Relaxed structures: P6/mmm YCu5(10-10) on Pna21 MgSiN2(120)

3 cells of YCu5(10-10) on 1 of MgSiN2(120), with [1-210] along [001]; the film is strained by +2.6% and −0.4% in the plane and −0.8% along its normal. The learned potential PET-MAD placed the film on the substrate, for up to three pairs of terminations. DFT then relaxed up to 6 Å on each side of the interface, with the rest of the substrate held and the rest of the film rigid, and the same atoms of each slab alone.

The slab of Pna21 MgSiN2(120) alone (28 Mg, 56 N and 28 Si atoms), relaxed in r2SCAN+rVV10:
112
Lattice="4.9739 0 0 0 12.3389 0 0 0 32" pbc="T T F"
N 3.157 0.711 7.047
N 2.899 9.668 7.241
N 3.173 3.982 7.411
Mg 4.883 6.845 7.38
Mg 4.889 9.928 7.38
Si 4.661 0.737 7.599
N 2.875 6.804 7.588
Si 4.768 3.778 7.653
N 0.399 2.252 8.018
Mg 2.466 11.441 8.036
Mg 2.424 2.225 8.101
N 0.701 5.089 8.108
Si 2.45 5.313 8.24
Si 2.456 8.383 8.221
N 0.426 11.732 8.319
N 0.693 8.348 8.468
N 3.179 8.498 9.838
N 2.852 5.16 9.958
Si 4.892 8.528 10.014
Si 4.906 11.593 10.036
Mg 4.954 2.258 10.149
Mg 4.963 5.429 10.118
N 3.19 11.806 10.095
N 2.855 2.281 10.266
N 0.39 10.07 10.725
N 0.701 0.533 10.91
Mg 2.49 10.062 10.949
Si 2.433 0.73 10.99
Si 2.424 3.819 10.991
Mg 2.477 6.977 10.951
N 0.393 7.195 11.066
N 0.692 3.832 11.213
N 3.18 4.025 12.537
N 2.87 0.667 12.697
Mg 4.971 0.889 12.807
Si 4.909 4.029 12.76
Si 4.909 7.111 12.755
Mg 4.971 10.129 12.783
N 3.18 7.307 12.86
N 2.87 10.126 13.03
N 0.383 5.571 13.472
N 0.694 8.39 13.643
Mg 2.485 2.469 13.696
Mg 2.485 5.568 13.72
Si 2.422 8.586 13.748
Si 2.422 11.668 13.743
N 0.383 2.691 13.806
N 0.694 11.672 13.966
N 3.18 11.878 15.285
N 2.87 8.52 15.445
Si 4.909 2.625 15.503
Mg 4.971 5.643 15.531
Si 4.909 11.882 15.508
N 3.18 2.821 15.608
Mg 4.971 8.742 15.555
N 2.87 5.64 15.778
N 0.383 1.085 16.22
N 0.694 3.904 16.39
Mg 2.485 10.322 16.444
Mg 2.485 1.082 16.468
Si 2.422 4.1 16.496
Si 2.422 7.182 16.491
N 0.383 10.544 16.554
N 0.694 7.186 16.713
N 3.18 7.391 18.033
N 2.87 4.034 18.193
Mg 4.971 1.157 18.279
Mg 4.971 4.256 18.303
Si 4.909 7.396 18.256
Si 4.909 10.477 18.251
N 3.18 10.674 18.356
N 2.87 1.154 18.526
N 0.383 8.938 18.968
N 0.694 11.756 19.139
Si 2.422 2.696 19.239
Mg 2.485 5.836 19.192
Mg 2.485 8.935 19.216
Si 2.422 11.953 19.244
N 0.383 6.058 19.302
N 0.694 2.7 19.462
N 3.176 2.891 20.787
N 2.879 11.872 20.934
Si 4.91 2.906 21.012
Si 4.921 5.996 21.014
N 3.187 6.192 21.095
Mg 0.003 9.002 21.059
Mg 4.962 12.087 21.051
N 2.877 8.999 21.275
N 0.37 4.444 21.74
Mg 2.471 1.298 21.892
Mg 2.466 4.463 21.855
N 0.703 7.259 21.911
N 0.363 1.565 22.047
Si 2.421 7.475 21.969
Si 2.404 10.538 21.991
N 0.689 10.568 22.168
N 3.179 10.718 23.538
N 2.912 7.349 23.685
Si 4.936 1.417 23.768
Si 4.941 10.689 23.787
N 3.187 1.635 23.897
Mg 4.916 4.506 23.906
N 2.89 4.478 23.983
Mg 4.958 7.628 23.975
Si 2.279 2.95 24.345
Si 2.176 5.997 24.401
N 0.395 12.265 24.417
N 0.683 2.75 24.59
Mg 2.413 9.146 24.648
Mg 2.396 12.22 24.627
N 0.42 9.401 24.762
N 0.672 6.018 24.96

The strained slab of P6/mmm YCu5(10-10) alone (45 Cu and 9 Y atoms), relaxed in r2SCAN+rVV10:
54
Lattice="4.9739 0 0 0 12.3389 0 0 0 25.6" pbc="T T F"
Y 0.24 0.068 7.194
Cu 2.721 2.131 7.201
Y 0.24 4.181 7.195
Cu 2.72 6.244 7.201
Y 0.24 8.294 7.194
Cu 2.72 10.357 7.201
Cu 2.727 0.077 8.577
Cu 2.727 4.189 8.577
Cu 2.727 8.302 8.577
Cu 1.464 2.132 9.271
Cu 3.988 2.132 9.267
Cu 1.464 6.245 9.271
Cu 3.987 6.245 9.267
Cu 1.465 10.358 9.271
Cu 3.989 10.358 9.266
Cu 0.238 0.077 9.989
Cu 0.238 4.189 9.99
Cu 0.237 8.303 9.989
Y 2.725 0.065 11.419
Cu 0.237 2.132 11.424
Y 2.725 4.179 11.419
Cu 0.237 6.245 11.424
Y 2.724 8.292 11.418
Cu 0.237 10.358 11.424
Cu 0.238 0.075 12.831
Cu 0.238 4.188 12.831
Cu 0.238 8.301 12.831
Cu 1.481 2.132 13.547
Cu 3.968 2.132 13.547
Cu 1.481 6.245 13.547
Cu 3.968 6.245 13.547
Cu 1.481 10.358 13.547
Cu 3.968 10.358 13.547
Cu 2.721 0.074 14.239
Cu 2.721 4.187 14.239
Cu 2.721 8.3 14.239
Y 0.235 0.075 15.688
Cu 2.723 2.131 15.663
Y 0.235 4.188 15.688
Cu 2.723 6.244 15.663
Y 0.235 8.301 15.688
Cu 2.723 10.357 15.663
Cu 2.723 0.073 17.238
Cu 2.723 4.186 17.238
Cu 2.723 8.299 17.238
Cu 1.436 2.129 17.714
Cu 4.012 2.128 17.713
Cu 1.436 6.242 17.714
Cu 4.012 6.241 17.713
Cu 1.436 10.355 17.714
Cu 4.012 10.354 17.713
Cu 0.236 0.071 18.377
Cu 0.236 4.184 18.377
Cu 0.236 8.297 18.377

The interface (45 Cu, 28 Mg, 56 N, 28 Si and 9 Y atoms), relaxed in r2SCAN+rVV10:
166
Lattice="4.9739 0 0 0 12.3389 0 0 0 44.8" pbc="T T F"
N 3.157 0.711 7.207
N 2.899 9.668 7.4
Mg 4.883 6.845 7.539
Mg 4.889 9.928 7.539
N 3.173 3.982 7.57
N 2.875 6.804 7.747
Si 4.661 0.737 7.758
Si 4.768 3.778 7.813
N 0.399 2.252 8.177
Mg 2.466 11.441 8.195
Mg 2.424 2.225 8.26
N 0.701 5.089 8.268
Si 2.45 5.313 8.399
Si 2.456 8.383 8.38
N 0.426 11.732 8.479
N 0.693 8.348 8.627
N 3.179 8.498 9.998
N 2.852 5.16 10.117
Si 4.892 8.528 10.173
Si 4.906 11.593 10.195
Mg 4.954 2.258 10.309
Mg 4.963 5.429 10.277
N 3.19 11.806 10.255
N 2.855 2.281 10.425
N 0.39 10.07 10.884
N 0.701 0.533 11.07
Si 2.433 0.73 11.149
Mg 2.477 6.977 11.11
Mg 2.49 10.062 11.109
Si 2.424 3.819 11.15
N 0.393 7.195 11.225
N 0.692 3.832 11.373
N 3.18 4.025 12.696
N 2.87 0.667 12.856
Si 4.909 4.029 12.919
Si 4.909 7.111 12.914
Mg 4.971 10.129 12.942
Mg 4.971 0.889 12.966
N 3.18 7.307 13.019
N 2.87 10.126 13.19
N 0.383 5.571 13.631
N 0.694 8.39 13.802
Mg 2.485 2.469 13.855
Mg 2.485 5.568 13.879
Si 2.422 8.586 13.907
Si 2.422 11.668 13.902
N 0.383 2.691 13.965
N 0.694 11.672 14.125
N 3.18 11.878 15.444
N 2.87 8.52 15.604
Si 4.909 2.625 15.662
Mg 4.971 5.643 15.69
Mg 4.971 8.742 15.714
Si 4.909 11.882 15.667
N 3.18 2.821 15.767
N 2.87 5.64 15.938
N 0.383 1.085 16.38
N 0.694 3.904 16.55
Mg 2.485 1.082 16.627
Si 2.422 7.182 16.65
Mg 2.485 10.322 16.603
Si 2.422 4.1 16.655
N 0.383 10.544 16.713
N 0.694 7.186 16.873
N 3.18 7.391 18.192
Mg 4.971 1.157 18.438
N 2.87 4.034 18.352
Si 4.909 7.396 18.415
Si 4.909 10.477 18.41
Mg 4.971 4.256 18.462
N 3.18 10.674 18.515
N 2.87 1.154 18.686
N 0.383 8.938 19.128
N 0.694 11.756 19.298
Si 2.422 2.696 19.398
Mg 2.485 5.836 19.351
Mg 2.485 8.935 19.375
Si 2.422 11.953 19.403
N 0.383 6.058 19.461
N 0.694 2.7 19.621
N 3.179 2.9 20.941
N 2.866 11.88 21.104
Si 4.908 2.908 21.151
Si 4.91 5.997 21.159
Mg 4.963 8.999 21.207
Mg 4.959 12.108 21.198
N 3.18 6.19 21.27
N 2.855 8.995 21.459
N 0.392 4.447 21.852
Mg 2.48 1.333 22.097
Mg 2.488 4.451 22.095
N 0.684 7.254 22.077
N 0.383 1.58 22.195
Si 2.411 7.457 22.175
Si 2.398 10.545 22.162
N 0.669 10.572 22.339
N 3.149 10.748 23.713
Si 4.928 1.486 23.887
Mg 0.031 4.483 23.873
N 2.854 7.36 23.889
Si 4.889 10.745 23.897
N 3.203 1.688 24.017
Mg 4.955 7.576 24.036
N 2.918 4.509 24.172
N 0.389 12.299 24.564
N 0.745 2.765 24.746
Si 2.444 2.978 24.866
Si 2.375 6.014 24.908
Mg 2.445 9.165 24.91
N 0.409 9.427 24.88
Mg 2.439 12.285 24.925
N 0.674 5.969 25.127
Cu 4.685 0.487 26.441
Cu 4.453 4.825 26.379
Cu 4.557 8.889 26.507
Cu 0.843 2.69 26.882
Cu 0.84 6.788 27.011
Cu 3.381 2.643 27.079
Cu 3.329 6.849 27.076
Cu 0.88 10.841 27.157
Cu 3.401 10.904 27.274
Cu 2.17 4.726 27.624
Cu 2.131 0.61 27.684
Cu 2.163 8.831 27.785
Cu 1.997 2.682 29.133
Y 4.586 0.64 29.201
Y 4.578 4.705 29.16
Cu 2.003 6.753 29.181
Cu 2.03 10.903 29.244
Y 4.591 8.823 29.251
Cu 2.076 0.635 30.618
Cu 2.068 4.723 30.602
Cu 2.08 8.831 30.628
Cu 0.789 2.673 31.338
Cu 3.276 2.673 31.338
Cu 0.789 6.786 31.338
Cu 3.276 6.786 31.338
Cu 0.789 10.899 31.338
Cu 3.276 10.899 31.338
Cu 4.519 0.616 32.053
Cu 4.519 4.729 32.053
Cu 4.519 8.842 32.053
Y 2.032 0.623 33.456
Cu 4.519 2.674 33.455
Y 2.032 4.736 33.456
Cu 4.519 6.787 33.455
Y 2.032 8.849 33.456
Cu 4.519 10.9 33.455
Cu 4.516 0.616 34.873
Cu 4.516 4.729 34.873
Cu 4.516 8.841 34.873
Cu 0.777 2.674 35.594
Cu 3.281 2.673 35.588
Cu 0.777 6.787 35.594
Cu 3.281 6.786 35.588
Cu 0.777 10.9 35.594
Cu 3.281 10.899 35.588
Cu 2.035 0.615 36.291
Cu 2.035 4.728 36.291
Cu 2.035 8.841 36.291
Y 4.522 0.616 37.653
Cu 2.029 2.672 37.653
Y 4.522 4.729 37.653
Cu 2.029 6.785 37.653
Y 4.522 8.842 37.653
Cu 2.029 10.898 37.653

The strained slab of P6/mmm YCu5(10-10) alone (45 Cu and 9 Y atoms), relaxed in r2SCAN+rVV10:
54
Lattice="4.9739 0 0 0 12.3389 0 0 0 25.6" pbc="T T F"
Cu 4.499 0.616 7.253
Cu 4.499 4.729 7.252
Cu 4.499 8.842 7.253
Cu 0.727 2.673 7.894
Cu 3.299 2.673 7.894
Cu 0.726 6.786 7.894
Cu 3.299 6.786 7.894
Cu 0.726 10.899 7.894
Cu 3.299 10.899 7.894
Cu 2.012 0.617 8.334
Cu 2.012 4.73 8.334
Cu 2.012 8.842 8.334
Y 4.499 0.618 9.912
Cu 2.012 2.673 9.929
Y 4.499 4.731 9.912
Cu 2.012 6.786 9.929
Y 4.499 8.844 9.912
Cu 2.013 10.899 9.929
Cu 2.013 0.617 11.365
Cu 2.013 4.73 11.365
Cu 2.013 8.843 11.365
Cu 0.77 2.675 12.058
Cu 3.257 2.675 12.058
Cu 0.77 6.787 12.058
Cu 3.257 6.787 12.058
Cu 0.77 10.9 12.058
Cu 3.257 10.9 12.058
Cu 4.501 0.618 12.774
Cu 4.501 4.731 12.774
Cu 4.501 8.844 12.774
Y 2.013 0.625 14.177
Cu 4.501 2.675 14.175
Y 2.013 4.737 14.177
Cu 4.501 6.788 14.175
Y 2.013 8.851 14.177
Cu 4.501 10.901 14.175
Cu 4.498 0.617 15.593
Cu 4.498 4.73 15.593
Cu 4.498 8.843 15.593
Cu 0.758 2.676 16.314
Cu 3.263 2.675 16.308
Cu 0.758 6.789 16.314
Cu 3.263 6.788 16.308
Cu 0.758 10.902 16.314
Cu 3.263 10.901 16.308
Cu 2.017 0.617 17.011
Cu 2.017 4.729 17.011
Cu 2.017 8.842 17.011
Y 4.504 0.618 18.373
Cu 2.01 2.674 18.373
Y 4.504 4.731 18.373
Cu 2.01 6.787 18.373
Y 4.504 8.844 18.373
Cu 2.01 10.9 18.373
